Relaxed surfaces of Li5Cu7 (C2/m)

Miller indices refer to the conventional cell with roughly a = 8.4 Å, b = 4.3 Å, c = 8.9 Å, beta = 108.7°. A slab's termination, or an adsorbate's site, needn't be the most stable one. Unless it was free, the lattice is the bulk crystal's, which may come from another functional.

A (010) slab (28 Cu and 20 Li atoms), relaxed in r2SCAN:
48
Lattice="8.506 0 0 2.7719 8.2534 0 0 0 20.3686" pbc="T T F"
Li 8.461 4.076 6.635
Li 2.817 4.177 6.635
Li 0 0 6.9
Li 6.834 2.002 6.906
Li 4.444 6.252 6.906
Cu 4.217 2.125 7.216
Cu 5.639 4.127 7.237
Cu 7.061 6.129 7.216
Cu 3.037 0.031 7.276
Cu 1.65 2.01 7.296
Cu 9.628 6.243 7.296
Cu 8.241 8.223 7.276
Cu 1.386 4.127 8.813
Cu 7.136 0.032 9.044
Cu 4.142 8.222 9.044
Cu 5.696 1.993 9.125
Cu 8.539 2.077 9.051
Cu 2.739 6.176 9.051
Cu 5.582 6.261 9.125
Li 4.242 4.081 9.17
Li 7.036 4.172 9.17
Li 2.831 1.995 9.311
Li 8.447 6.259 9.311
Li 4.253 0 9.353
Li 0 0 11.016
Li 7.084 1.995 11.058
Li 4.194 6.259 11.058
Cu 1.443 1.993 11.243
Li 8.495 4.081 11.198
Li 2.783 4.172 11.198
Cu 9.835 6.261 11.243
Cu 2.883 0.032 11.324
Cu 4.286 2.077 11.318
Cu 6.992 6.176 11.318
Cu 8.395 8.222 11.324
Cu 5.639 4.127 11.556
Cu 7.29 0.031 13.092
Cu 5.903 2.01 13.073
Cu 1.386 4.127 13.132
Cu 5.375 6.243 13.073
Cu 3.988 8.223 13.092
Cu 8.47 2.125 13.152
Cu 2.808 6.129 13.152
Li 4.253 0 13.469
Li 2.581 2.002 13.462
Li 8.697 6.252 13.462
Li 4.208 4.076 13.734
Li 7.07 4.177 13.734

A (010) slab with S added as an adsorbate (28 Cu, 20 Li and 1 S atoms), relaxed in r2SCAN with the first 24 atoms held:
49
Lattice="8.506 0 0 2.7719 8.2534 0 0 0 20.3686" pbc="T T F"
Li 8.461 4.076 5.385
Li 2.817 4.177 5.385
Li 0 0 5.65
Li 6.834 2.002 5.656
Li 4.444 6.252 5.656
Cu 3.037 0.031 6.026
Cu 1.65 2.01 6.046
Cu 4.217 2.125 5.966
Cu 5.639 4.127 5.987
Cu 7.061 6.129 5.966
Cu 9.628 6.243 6.046
Cu 8.241 8.223 6.026
Cu 1.386 4.127 7.563
Cu 7.136 0.032 7.794
Cu 8.539 2.077 7.801
Cu 2.739 6.176 7.801
Cu 4.142 8.222 7.794
Cu 5.696 1.993 7.875
Li 4.242 4.081 7.92
Li 7.036 4.172 7.92
Cu 5.582 6.261 7.875
Li 4.253 0 8.103
Li 2.831 1.995 8.061
Li 8.447 6.259 8.061
Li 7.126 1.825 9.824
Li 10.914 7.678 9.844
Cu 1.296 1.65 9.913
Li 8.562 3.919 9.935
Li 4.313 6.225 9.862
Cu 4.343 2.02 9.97
Cu 6.899 6.076 10.027
Li 2.7 4.183 10.086
Cu 5.768 8.225 10.219
Cu 8.307 8.167 10.152
Cu 5.581 4.042 10.33
Cu 9.152 6.113 11.022
Cu 3.879 8.198 11.72
Cu 5.896 2.014 11.821
Cu 8.465 2.078 11.93
Cu 2.815 6.046 12.046
Cu 5.328 6.304 11.994
Cu 9.971 8.227 12.011
Li 2.818 1.974 12.054
Cu 9.849 4.071 12.128
Li 7.266 4.399 12.252
Li 7.293 7.775 12.495
Li 4.74 4.328 13.345
Li 8.977 5.967 13.743
S 6.58 5.922 13.83

A (010) slab with S added as an adsorbate (28 Cu, 20 Li and 1 S atoms), relaxed in r2SCAN with the first 24 atoms held:
49
Lattice="8.506 0 0 2.7719 8.2534 0 0 0 20.3686" pbc="T T F"
Li 8.461 4.076 5.385
Li 2.817 4.177 5.385
Li 0 0 5.65
Li 6.834 2.002 5.656
Li 4.444 6.252 5.656
Cu 3.037 0.031 6.026
Cu 1.65 2.01 6.046
Cu 4.217 2.125 5.966
Cu 5.639 4.127 5.987
Cu 7.061 6.129 5.966
Cu 9.628 6.243 6.046
Cu 8.241 8.223 6.026
Cu 1.386 4.127 7.563
Cu 7.136 0.032 7.794
Cu 8.539 2.077 7.801
Cu 2.739 6.176 7.801
Cu 4.142 8.222 7.794
Cu 5.696 1.993 7.875
Li 4.242 4.081 7.92
Li 7.036 4.172 7.92
Cu 5.582 6.261 7.875
Li 4.253 0 8.103
Li 2.831 1.995 8.061
Li 8.447 6.259 8.061
Li 6.979 2.119 9.814
Li 4.016 6.507 9.785
Li 0.319 0.641 9.91
Li 8.798 3.802 9.938
Cu 5.672 0.013 10.024
Cu 4.375 2.115 10.045
Li 2.748 4.351 9.992
Cu 2.913 0.034 10.071
Cu 6.984 6.195 10.051
Cu 5.597 4.222 10.245
Cu 9.314 6.182 10.814
Cu 2.23 2.082 11.184
Cu 5.269 6.228 11.729
Cu 5.986 2.048 11.832
Cu 7.318 0.018 11.871
Cu 1.291 0.031 12.047
Cu 2.874 6.178 11.993
Li 4.242 0.065 12.184
Cu 8.427 2.174 12.151
Cu 1.46 4.183 12.157
Li 4.074 3.8 12.293
Li 7.208 4.544 12.31
Li 9.358 6.082 13.675
Li 1.689 2.044 13.907
S 8.679 3.798 13.981

A (010) slab (28 Cu and 20 Li atoms), relaxed in r2SCAN with the first 24 atoms held:
48
Lattice="8.506 0 0 2.7719 8.2534 0 0 0 20.3686" pbc="T T F"
Li 8.461 4.076 5.385
Li 2.817 4.177 5.385
Li 0 0 5.65
Li 6.834 2.002 5.656
Li 4.444 6.252 5.656
Cu 3.037 0.031 6.026
Cu 1.65 2.01 6.046
Cu 4.217 2.125 5.966
Cu 5.639 4.127 5.987
Cu 7.061 6.129 5.966
Cu 9.628 6.243 6.046
Cu 8.241 8.223 6.026
Cu 1.386 4.127 7.563
Cu 7.136 0.032 7.794
Cu 8.539 2.077 7.801
Cu 2.739 6.176 7.801
Cu 4.142 8.222 7.794
Cu 5.696 1.993 7.875
Li 4.242 4.081 7.92
Li 7.036 4.172 7.92
Cu 5.582 6.261 7.875
Li 4.253 0 8.103
Li 2.831 1.995 8.061
Li 8.447 6.259 8.061
Li 7.126 1.792 9.836
Li 4.253 6.211 9.785
Cu 1.181 1.553 9.89
Li 10.745 7.505 9.873
Cu 4.361 2.03 10.022
Li 8.528 3.954 10.035
Li 2.615 4.117 10.076
Cu 6.892 6.089 10.074
Cu 8.304 8.158 10.138
Cu 5.732 8.23 10.18
Cu 5.596 4.063 10.386
Cu 8.964 6.148 11.354
Cu 3.852 8.163 11.742
Cu 5.236 6.193 11.842
Cu 5.912 2.042 11.864
Li 2.624 1.884 11.996
Cu 8.459 2.095 11.976
Cu 2.778 6.039 11.985
Cu 7.18 0.003 12.064
Cu 9.824 4.102 12.282
Li 7.196 4.436 12.435
Li 7.232 7.87 12.38
Li 4.186 4.01 12.634
Li 9.752 6.258 13.881
